Relaxed point defects in MgSiP2 (I-42d)

Each is one defect in a periodic cell, named by the atoms that it adds and removes. Nearby atoms may have rearranged, and its site needn't be the most stable one. Unless it was free, the lattice is the bulk crystal's, which may come from another functional.

Li in place of one Mg atom (LiMg11P24Si12, charge -1), relaxed in r2SCAN:
48
Lattice="-8.5835 2.8612 -5.0959 -2.8612 8.5835 5.0959 2.8612 8.5835 -5.0959" pbc="T T T"
Mg -5.734 8.621 -7.704
P -7.138 6.925 -6.384
P -4.301 10.277 -6.388
P -7.164 12.63 -6.379
Si -5.73 5.725 -5.086
Mg -2.866 8.6 -5.12
Si -5.734 11.45 -5.103
P -6.921 4.252 -3.898
P 1.2 7.194 -3.876
P -4.526 7.166 -3.828
P -6.923 10.03 -3.808
P -1.194 10.021 -3.832
P -4.53 12.869 -3.824
P -6.907 15.723 -3.829
Si -5.733 2.876 -2.59
Mg -8.572 5.678 -2.615
Si -5.729 8.58 -2.557
Si 0.003 8.569 -2.581
Si -5.721 14.299 -2.554
Mg -2.862 5.73 -2.545
Mg -8.625 11.435 -2.484
Mg -2.862 11.441 -2.54
Si 0.019 14.314 -2.52
Mg -2.817 17.18 -2.492
P -4.303 4.05 -1.285
P -7.163 7.383 -1.298
P -1.432 7.412 -1.272
P -4.304 9.766 -1.263
P -7.151 13.131 -1.267
P -1.443 13.127 -1.268
P -4.295 15.487 -1.273
P -1.397 1.675 -1.215
P -10.048 9.778 -1.205
Si -2.857 2.867 -0.019
Mg -5.721 5.729 -0.004
Mg 0.001 5.724 0.001
Si -8.589 8.578 -0.015
Si -2.864 8.587 0.012
Mg -5.735 11.441 0.022
Mg -0.01 11.44 -0.002
Si -2.863 14.321 0.023
Li -0.023 17.166 -0.012
P -1.683 4.297 1.279
P -4.043 7.146 1.282
P -7.384 9.982 1.295
P -1.677 10.016 1.291
P -4.051 12.872 1.28
Si -2.879 11.441 2.572

Li in place of one Mg atom (LiMg11P24Si12, charge +1), relaxed in r2SCAN:
48
Lattice="-8.5835 2.8612 -5.0959 -2.8612 8.5835 5.0959 2.8612 8.5835 -5.0959" pbc="T T T"
Mg -5.711 8.574 -7.634
Si -2.703 11.286 -7.591
P -7.108 12.629 -6.486
P -7.135 6.856 -6.351
P -4.263 10.219 -6.353
Si -5.657 5.614 -5.223
Si -5.689 11.477 -5.157
Mg -8.484 14.305 -5.157
Mg -2.929 8.519 -5.011
Li 2.497 8.66 -4.743
P -6.679 3.781 -4.182
P -6.922 10.049 -3.906
P -1.184 10.01 -3.86
P -4.498 12.924 -3.892
P -6.872 15.814 -3.856
P -4.632 7.022 -3.785
P 1.104 7.041 -3.773
Si -0.424 14.141 -2.876
Mg -8.609 5.636 -2.824
Mg -2.853 5.679 -2.57
Si -5.787 8.584 -2.628
Si -0.021 8.558 -2.59
Mg -2.879 11.435 -2.625
Mg -8.569 11.483 -2.574
Si -5.682 14.348 -2.625
Mg -2.691 17.097 -2.106
P -7.344 7.532 -1.4
P -4.326 9.763 -1.371
P -7.057 13.111 -1.389
P -1.479 7.42 -1.318
P -4.342 4.097 -1.248
P -1.445 13.138 -1.244
P -4.339 15.452 -1.199
P -1.311 1.742 -1.075
P -9.759 10.573 -0.52
Mg 0.006 5.765 -0.1
Mg -5.853 5.862 -0.128
Si -2.878 8.635 -0.072
Si -2.897 2.89 -0.036
Mg -5.748 11.38 -0.02
Si -2.963 14.251 0.061
Si -8.472 8.801 0.187
P -1.732 4.373 1.217
P -1.657 10.021 1.215
P -4.158 7.285 1.254
P -4.09 12.763 1.288
P -7.073 9.87 1.547
Si -2.843 11.4 2.558

Li in place of one Mg atom (LiMg11P24Si12, charge +3), loosely relaxed in r2SCAN:
48
Lattice="-8.5835 2.8612 -5.0959 -2.8612 8.5835 5.0959 2.8612 8.5835 -5.0959" pbc="T T T"
Mg -5.688 8.587 -7.621
Si -2.707 11.269 -7.513
P -7.077 12.608 -6.479
P -7.183 6.844 -6.421
P -4.25 10.189 -6.29
Si -5.726 5.635 -5.267
Mg -8.492 14.296 -5.17
Si -5.68 11.469 -5.124
Mg -2.927 8.508 -4.891
Li 2.476 8.646 -4.82
P -6.654 3.674 -4.237
P -6.942 10.027 -3.937
P -1.14 10.028 -3.852
P -4.499 12.915 -3.853
P -4.713 6.958 -3.766
P 1.116 7.026 -3.763
P -6.869 15.791 -3.837
Si -0.417 14.161 -2.905
Mg -8.607 11.468 -2.675
Mg -2.864 5.646 -2.611
Mg -8.736 5.859 -2.565
Si -5.801 8.598 -2.643
Si -0.006 8.562 -2.594
Mg -2.835 11.448 -2.605
Si -5.691 14.331 -2.584
Mg -2.7 17.039 -2.083
P -1.504 7.414 -1.391
P -4.32 9.762 -1.424
P -7.108 13.084 -1.392
P -7.3 7.576 -1.314
P -4.348 4.121 -1.223
P -1.397 13.174 -1.246
P -4.376 15.461 -1.154
P -1.313 1.768 -1.139
P -9.637 10.555 -0.487
Mg -0.003 5.788 -0.186
Mg -5.836 5.854 -0.062
Si -2.89 8.623 -0.127
Mg -5.741 11.36 -0.075
Si -2.892 2.909 -0.037
Si -2.946 14.254 0.04
Si -8.41 8.759 0.298
P -1.717 4.42 1.171
P -1.671 10.012 1.151
P -4.105 12.763 1.223
P -4.14 7.314 1.255
P -7.022 9.921 1.598
Si -2.857 11.39 2.46

Li in place of one Mg atom (LiMg11P24Si12, atomic moments summing to 0.5 μB), relaxed in r2SCAN:
48
Lattice="-8.5835 2.8612 -5.0959 -2.8612 8.5835 5.0959 2.8612 8.5835 -5.0959" pbc="T T T"
Mg -5.709 8.622 -7.712
P -7.131 6.946 -6.389
P -4.306 10.28 -6.389
P -7.168 12.639 -6.382
Si -5.711 5.74 -5.111
Mg -2.872 8.601 -5.123
Si -5.739 11.455 -5.106
Si -5.71 17.153 -5.095
P -6.912 4.279 -3.906
P 1.181 7.184 -3.869
P -4.53 7.167 -3.825
P -6.923 10.031 -3.812
P -1.208 10.031 -3.839
P -4.529 12.869 -3.829
P -6.894 15.722 -3.826
Si -5.731 2.861 -2.586
Mg -8.585 5.684 -2.603
Mg -2.859 5.738 -2.555
Si -5.728 8.59 -2.558
Si -0.008 8.594 -2.582
Si -5.718 14.291 -2.556
Mg -8.615 11.44 -2.499
Mg -2.87 11.444 -2.538
Si 0.012 14.318 -2.506
Mg -2.823 17.152 -2.476
P -4.303 4.06 -1.303
P -7.16 7.385 -1.302
P -1.434 7.419 -1.284
P -4.3 9.764 -1.263
P -7.149 13.125 -1.276
P -1.438 13.121 -1.261
P -4.303 15.475 -1.26
P -1.408 1.706 -1.205
P -10.027 9.777 -1.199
Si -2.881 2.897 0.006
Mg -5.722 5.728 0
Mg 0.002 5.74 -0.009
Si -2.861 8.59 0.013
Mg -5.731 11.439 0.004
Mg -0.003 11.441 0.007
Si -2.866 14.3 0.019
Li -0.009 17.15 0.002
P -1.675 4.314 1.279
P -4.039 7.15 1.288
P -7.37 9.988 1.298
P -1.67 10.015 1.292
P -4.06 12.862 1.287
Si -2.849 11.45 2.568

Li in place of one Mg atom (LiMg11P24Si12, charge +2, atomic moments summing to 0.5 μB), loosely relaxed in r2SCAN:
48
Lattice="-8.5835 2.8612 -5.0959 -2.8612 8.5835 5.0959 2.8612 8.5835 -5.0959" pbc="T T T"
Mg -5.711 8.552 -7.613
Si -2.706 11.278 -7.534
P -7.094 12.6 -6.513
P -7.149 6.845 -6.356
P -4.267 10.193 -6.333
Si -5.675 5.636 -5.226
Si -5.699 11.457 -5.152
Mg -8.499 14.287 -5.186
Mg -2.923 8.502 -4.989
Li 2.458 8.817 -4.556
P -6.663 3.765 -4.151
P -6.943 10.035 -3.908
P -1.164 10 -3.874
P -4.521 12.909 -3.888
P -4.671 7.024 -3.771
P 1.118 7.008 -3.785
P -6.897 15.787 -3.845
Si -0.444 14.125 -2.912
Mg -8.68 5.791 -2.655
Mg -2.87 11.425 -2.652
Mg -2.873 5.672 -2.586
Si -0.021 8.54 -2.613
Si -5.791 8.611 -2.608
Mg -8.597 11.509 -2.639
Si -5.7 14.323 -2.61
Mg -2.693 17.073 -2.134
P -1.476 7.401 -1.35
P -4.315 9.784 -1.377
P -7.082 13.088 -1.369
P -7.33 7.565 -1.342
P -1.437 13.127 -1.271
P -4.349 4.112 -1.233
P -4.351 15.452 -1.208
P -1.327 1.726 -1.116
P -9.689 10.632 -0.454
Si -2.897 2.88 -0.058
Mg -0.002 5.76 -0.124
Mg -5.853 5.855 -0.086
Si -2.868 8.63 -0.11
Mg -5.724 11.38 -0.013
Si -2.96 14.242 0.021
Si -8.463 8.762 0.265
P -1.743 4.38 1.188
P -4.129 7.29 1.241
P -1.684 10.034 1.19
P -4.086 12.779 1.278
P -7.073 9.89 1.565
Si -2.855 11.406 2.543

Co in place of one Si atom (CoMg12P24Si11, charge -1, atomic moments summing to 1.7 μB), relaxed in r2SCAN:
48
Lattice="-8.5835 2.8612 -5.0959 -2.8612 8.5835 5.0959 2.8612 8.5835 -5.0959" pbc="T T T"
Mg -5.719 11.435 -10.157
Mg -5.703 8.636 -7.581
Si -2.834 11.401 -7.611
Mg -5.731 14.226 -7.556
P -7.155 6.908 -6.367
P -4.252 10.274 -6.316
P -7.214 12.608 -6.28
Si -5.731 5.693 -5.108
Mg -2.885 8.573 -5.095
Co -5.725 11.444 -5.096
Si -0.003 11.43 -5.079
Mg -2.847 14.306 -5.056
P -6.895 9.953 -3.901
P -4.577 12.923 -3.878
P -6.886 4.262 -3.791
P -4.554 7.118 -3.82
P 1.164 7.157 -3.786
P -1.211 10.008 -3.826
P -6.91 15.774 -3.822
Mg -2.864 5.701 -2.564
Si -5.758 8.564 -2.578
Mg -8.533 11.424 -2.645
Mg -2.918 11.473 -2.627
Si -5.699 14.335 -2.571
Si -0.02 8.609 -2.507
P -1.43 1.66 -1.261
P -4.272 4.05 -1.254
P -7.16 7.375 -1.256
P -1.449 7.37 -1.278
P -10.002 9.801 -1.285
P -4.295 9.759 -1.315
P -7.158 13.127 -1.322
P -1.455 13.126 -1.299
P -4.295 15.52 -1.249
Mg -5.716 11.454 -0.063
Mg -0.026 5.687 0.035
Si -8.578 8.598 -0.013
Si -2.865 8.589 -0.03
Mg -0.019 11.479 -0.01
Si -2.861 14.318 -0.002
P -7.365 10.027 1.242
P -1.675 4.25 1.323
P -4.022 7.162 1.274
P -1.686 10.017 1.263
P -4.038 12.858 1.259
Mg -5.724 8.582 2.541
Si -2.852 5.724 2.557
Si -2.861 11.432 2.555

Co in place of one Si atom (CoMg12P24Si11, charge +1), relaxed in r2SCAN:
48
Lattice="-8.5835 2.8612 -5.0959 -2.8612 8.5835 5.0959 2.8612 8.5835 -5.0959" pbc="T T T"
Mg -5.754 8.587 -7.631
Mg -5.698 14.297 -7.613
P -7.102 12.526 -6.357
P -7.161 6.93 -6.337
P -4.345 10.337 -6.332
Si -5.734 5.74 -5.079
Mg -8.59 8.591 -5.051
Mg -2.866 8.56 -5.121
Co -5.74 11.425 -5.108
Si 0.007 11.431 -5.096
Mg -2.869 14.295 -5.078
Si -5.737 17.182 -5.092
P 1.193 7.125 -3.871
P -4.661 12.805 -3.88
P -6.921 4.294 -3.828
P -4.52 7.155 -3.805
P -1.181 9.99 -3.836
P -6.802 10.06 -3.844
P -6.937 15.736 -3.843
Si 0.012 8.529 -2.574
Mg -2.882 11.41 -2.598
Mg -8.571 11.461 -2.558
Si -5.733 2.891 -2.548
Mg -2.851 5.723 -2.515
Si -5.672 8.589 -2.511
Si -5.779 14.296 -2.548
P -1.428 1.686 -1.291
P -7.153 7.423 -1.264
P -10.012 9.766 -1.298
P -1.464 13.106 -1.329
P -4.298 15.462 -1.321
P -4.301 4.046 -1.249
P -1.416 7.405 -1.249
P -4.279 9.788 -1.233
P -7.17 13.118 -1.243
Si -2.838 8.602 0.02
Mg -5.738 11.445 0.04
Mg -0.006 11.443 -0.049
Si -2.879 14.279 -0.02
P -1.668 4.26 1.302
P -4.034 7.152 1.258
P -7.422 10.003 1.313
P -1.646 10.032 1.282
P -4.054 12.877 1.284
Si -2.867 5.71 2.531
Mg -5.709 8.579 2.541
Si -2.85 11.463 2.55
Mg -2.862 8.588 5.067

Co in place of one Si atom (CoMg12P24Si11, charge +3, atomic moments summing to 1.2 μB), relaxed in r2SCAN:
48
Lattice="-8.5835 2.8612 -5.0959 -2.8612 8.5835 5.0959 2.8612 8.5835 -5.0959" pbc="T T T"
Mg -5.751 8.57 -7.612
Mg -5.699 14.308 -7.587
P -7.159 6.927 -6.321
P -4.343 10.361 -6.301
P -7.117 12.5 -6.35
Si -5.743 5.721 -5.074
Mg -2.86 8.53 -5.115
Co -5.753 11.42 -5.104
Si 0.006 11.432 -5.099
Mg -2.848 14.315 -5.051
Si -5.73 17.186 -5.07
P 1.197 7.111 -3.864
P -6.773 10.03 -3.87
P -1.177 9.978 -3.862
P -4.688 12.817 -3.904
P -6.948 4.287 -3.822
P -4.526 7.141 -3.808
P -6.947 15.731 -3.848
Si -0.005 8.516 -2.592
Mg -2.872 11.396 -2.635
Mg -8.584 11.463 -2.586
Si -5.731 2.915 -2.535
Mg -2.847 5.721 -2.511
Si -5.655 8.565 -2.488
Si -5.799 14.295 -2.539
P -1.477 13.111 -1.367
P -1.422 1.698 -1.3
P -9.992 9.76 -1.308
P -4.308 15.457 -1.33
P -4.307 4.059 -1.227
P -7.148 7.43 -1.238
P -1.415 7.411 -1.24
P -4.278 9.808 -1.249
P -7.172 13.101 -1.238
Mg -0.021 11.471 -0.076
Mg -0.042 5.709 0.039
Si -2.828 8.632 0.009
Si -2.87 14.275 -0.042
Mg -5.724 11.442 0.057
P -1.671 4.25 1.307
P -4.005 7.18 1.267
P -7.428 10.021 1.334
P -1.64 10.06 1.269
P -4.047 12.893 1.286
Si -2.855 5.709 2.53
Mg -5.711 8.575 2.548
Si -2.835 11.478 2.55
Mg -2.857 8.572 5.047

Co in place of one Si atom (CoMg12P24Si11, charge -3, atomic moments summing to 1.8 μB), loosely relaxed in r2SCAN:
48
Lattice="-8.5835 2.8612 -5.0959 -2.8612 8.5835 5.0959 2.8612 8.5835 -5.0959" pbc="T T T"
Mg -5.72 11.435 -10.107
Si -2.851 11.355 -7.65
Mg -5.681 8.656 -7.647
Mg -5.764 14.191 -7.573
P -7.149 6.936 -6.39
P -4.341 10.34 -6.434
P -7.177 12.562 -6.354
Mg -2.986 8.692 -5.17
Mg -8.528 14.26 -5.153
Si -5.725 5.719 -5.12
Si -0.029 11.458 -5.095
Si -5.704 17.133 -5.102
Mg -8.577 8.589 -5.047
Co -5.706 11.472 -5.004
Mg -2.856 14.251 -5.017
P -1.262 10.039 -3.868
P -6.864 4.283 -3.819
P -4.565 7.158 -3.833
P 1.128 7.172 -3.79
P -6.897 9.934 -3.846
P -4.516 12.932 -3.777
P -6.89 15.726 -3.813
Mg -2.872 5.725 -2.593
Mg -8.51 11.382 -2.612
Mg -2.916 11.482 -2.571
Si -5.825 8.544 -2.549
Si -0.038 8.679 -2.531
Si -5.635 14.33 -2.54
Si 0.011 14.298 -2.52
Mg -2.87 17.163 -2.536
P -1.425 1.671 -1.253
P -4.278 4.056 -1.304
P -1.445 7.375 -1.29
P -4.294 9.714 -1.303
P -7.153 13.152 -1.317
P -7.158 7.295 -1.222
P -10.009 9.781 -1.245
P -1.427 13.116 -1.244
P -4.32 15.566 -1.18
Mg -5.71 11.443 -0.109
Si -2.857 8.568 -0.016
Si -2.866 14.329 0
P -7.337 10.009 1.2
P -4.044 12.844 1.247
P -1.678 4.275 1.295
P -4.028 7.15 1.293
P -1.66 10.003 1.271
Si -2.844 11.43 2.548

Co in place of one Si atom (CoMg12P24Si11, charge -2, atomic moments summing to 2.4 μB), loosely relaxed in r2SCAN:
48
Lattice="-8.5835 2.8612 -5.0959 -2.8612 8.5835 5.0959 2.8612 8.5835 -5.0959" pbc="T T T"
Mg -5.726 11.437 -10.146
Si -2.841 11.381 -7.672
Mg -5.69 8.638 -7.648
Mg -5.758 14.234 -7.6
P -7.152 6.939 -6.379
P -4.274 10.288 -6.427
P -7.207 12.616 -6.364
Si -5.729 5.728 -5.108
Mg -2.939 8.636 -5.139
Co -5.729 11.437 -5.096
Si -0.023 11.453 -5.103
Mg -8.566 14.283 -5.114
Si -5.714 17.139 -5.095
Mg -8.565 8.602 -5.041
Mg -2.879 14.242 -5.01
P -1.244 10.028 -3.865
P -6.882 4.281 -3.826
P -4.557 7.151 -3.816
P 1.141 7.173 -3.797
P -6.885 9.959 -3.799
P -4.561 12.883 -3.777
P -6.898 15.726 -3.812
Mg -2.865 5.719 -2.574
Mg -8.53 11.405 -2.585
Mg -2.907 11.469 -2.568
Si -5.792 8.544 -2.527
Si -0.033 8.66 -2.542
Si -5.66 14.319 -2.539
Si 0.011 14.295 -2.52
P -1.434 1.668 -1.264
P -4.291 4.053 -1.297
P -1.433 7.38 -1.288
P -4.286 9.727 -1.289
P -1.432 13.111 -1.257
P -7.16 13.153 -1.3
P -7.158 7.314 -1.221
P -10.008 9.778 -1.248
P -4.301 15.551 -1.219
Mg -5.699 11.459 -0.096
Si -2.855 8.567 -0.011
Si -2.859 14.329 -0.009
P -7.34 10.021 1.195
P -1.682 4.285 1.282
P -4.025 7.137 1.286
P -1.679 10.002 1.289
P -4.034 12.862 1.251
Mg -5.725 8.584 2.535
Si -2.856 11.441 2.557

Co in place of one Si atom (CoMg12P24Si11, atomic moments summing to 0.8 μB), loosely relaxed in r2SCAN:
48
Lattice="-8.5835 2.8612 -5.0959 -2.8612 8.5835 5.0959 2.8612 8.5835 -5.0959" pbc="T T T"
Mg -5.739 8.598 -7.614
Si -2.889 11.464 -7.613
Mg -5.703 14.272 -7.581
P -7.162 6.902 -6.367
P -4.379 10.337 -6.323
P -7.085 12.517 -6.334
Si -5.726 5.715 -5.107
Mg -2.901 8.608 -5.082
Si 0.004 11.43 -5.081
Mg -2.831 14.32 -5.055
Co -5.729 11.444 -5.022
P -6.864 9.952 -3.92
P -4.591 12.913 -3.896
P -6.912 4.296 -3.82
P -4.534 7.13 -3.817
P 1.189 7.128 -3.845
P -1.179 10.002 -3.802
P -6.933 15.753 -3.835
Si -5.729 8.562 -2.555
Mg -8.53 11.44 -2.631
Mg -2.907 11.452 -2.613
Si -5.723 14.334 -2.56
Mg -2.858 5.706 -2.546
Si 0.018 8.54 -2.539
Mg -2.862 17.166 -2.534
P -1.424 1.677 -1.275
P -1.438 7.384 -1.267
P -9.992 9.783 -1.3
P -4.302 9.77 -1.286
P -7.149 13.124 -1.292
P -1.458 13.126 -1.314
P -4.315 15.514 -1.256
P -4.289 4.047 -1.246
P -7.152 7.402 -1.24
Mg 0.016 11.44 -0.056
Mg -0.034 5.679 0.023
Si -8.589 8.601 0.008
Si -2.856 8.598 -0.013
Mg -11.436 11.441 -0.004
Mg -5.744 11.436 0.003
Si -2.881 14.298 -0.01
P -1.654 10.021 1.249
P -1.67 4.25 1.322
P -4.028 7.174 1.278
P -7.419 10.015 1.318
P -4.054 12.858 1.266
Si -2.856 5.725 2.54
Si -2.852 11.437 2.533

Co in place of one Si atom (CoMg12P24Si11, charge +2, atomic moments summing to 0.7 μB), relaxed in r2SCAN:
48
Lattice="-8.5835 2.8612 -5.0959 -2.8612 8.5835 5.0959 2.8612 8.5835 -5.0959" pbc="T T T"
Mg -5.753 8.564 -7.611
Mg -5.699 14.306 -7.593
P -7.161 6.925 -6.319
P -4.334 10.362 -6.308
P -7.113 12.503 -6.342
Si -5.741 5.725 -5.068
Mg -2.85 8.526 -5.113
Co -5.742 11.419 -5.102
Si 0.021 11.422 -5.094
P 1.221 7.124 -3.864
P -6.776 10.043 -3.859
P -4.681 12.824 -3.901
P -6.942 4.288 -3.816
P -4.521 7.146 -3.806
P -1.176 9.981 -3.846
P -6.934 15.736 -3.845
Si 0.011 8.513 -2.586
Mg -2.868 11.407 -2.619
Mg -8.584 11.464 -2.574
Si -5.721 2.909 -2.548
Mg -2.849 5.72 -2.5
Si -5.659 8.569 -2.494
Si -5.789 14.3 -2.528
P -1.42 1.686 -1.293
P -9.997 9.764 -1.303
P -1.475 13.123 -1.347
P -4.285 15.455 -1.32
P -4.3 4.043 -1.224
P -7.151 7.424 -1.249
P -1.413 7.416 -1.242
P -4.28 9.808 -1.245
P -7.169 13.105 -1.234
Mg -0.017 11.469 -0.06
Mg -5.701 5.732 0.025
Mg -0.044 5.71 0.046
Si -8.591 8.609 0.015
Si -2.836 8.62 0.016
Si -2.873 14.277 -0.006
Mg -5.733 11.444 0.066
P -1.676 4.251 1.321
P -4.025 7.171 1.26
P -7.422 10.004 1.332
P -1.644 10.048 1.273
P -4.05 12.885 1.297
Si -2.862 5.724 2.529
Mg -5.704 8.582 2.549
Si -2.848 11.468 2.556
Mg -2.855 8.585 5.047

One Mg vacancy (Mg15P32Si16), relaxed in r2SCAN:
63
Lattice="-11.4446 0 0 0 -11.4446 0 17.1669 17.1669 10.1918" pbc="T T T"
Si -8.592 -8.613 0.036
Mg -5.725 -5.722 0.015
Mg -0.002 -5.722 0.018
Si -2.857 -2.831 0.036
Mg -5.725 0 0.016
Si -2.885 -8.542 0.06
Si -8.565 -2.902 0.06
P -1.606 -1.298 1.073
P 1.602 1.299 1.074
P -7.406 -7.155 1.292
P -1.664 -7.147 1.316
P -4.044 -4.289 1.292
P 1.659 -4.297 1.316
P -7.387 -1.446 1.295
P -4.062 1.447 1.295
Mg -0.046 -2.761 2.457
Si -2.812 -0.01 2.484
Si 2.807 0.01 2.484
Mg 0.04 2.762 2.458
Si -2.855 -5.707 2.577
Si 2.85 -5.737 2.577
Mg -5.715 -2.868 2.581
Mg -5.735 2.868 2.581
P -1.405 -4.499 3.808
P 4.285 -4.546 3.843
P -4.259 -1.173 3.8
P 1.425 -1.187 3.814
P -1.43 1.187 3.814
P 4.254 1.173 3.8
P -4.29 4.546 3.843
P 1.4 4.499 3.808
Mg 2.848 -2.86 5.089
Mg 8.587 -2.857 5.097
Si -0.003 0 5.082
Si 5.72 0 5.064
Mg -2.853 2.861 5.089
Mg 2.853 2.857 5.097
Si -0.003 5.722 5.098
Si 5.72 5.722 5.118
P 1.165 1.439 6.371
P 6.901 1.433 6.364
P 4.535 4.281 6.384
P 10.218 4.322 6.396
P 1.222 7.123 6.396
P 6.905 7.164 6.384
P 4.539 10.012 6.364
P 10.275 10.006 6.371
Si 11.417 2.868 7.643
Si 11.467 8.577 7.643
Mg 8.572 11.422 7.622
Mg 2.868 11.467 7.622
Si 5.694 2.839 7.667
Mg 2.876 5.647 7.719
Mg 8.563 5.798 7.72
Si 5.745 8.606 7.667
P 7.214 3.994 8.908
P 12.84 4.021 8.943
P 10.045 7.425 8.943
P 4.225 7.451 8.908
P 7.166 9.777 8.946
P 12.898 9.785 8.902
P 4.274 13.112 8.946
P 9.987 13.105 8.902
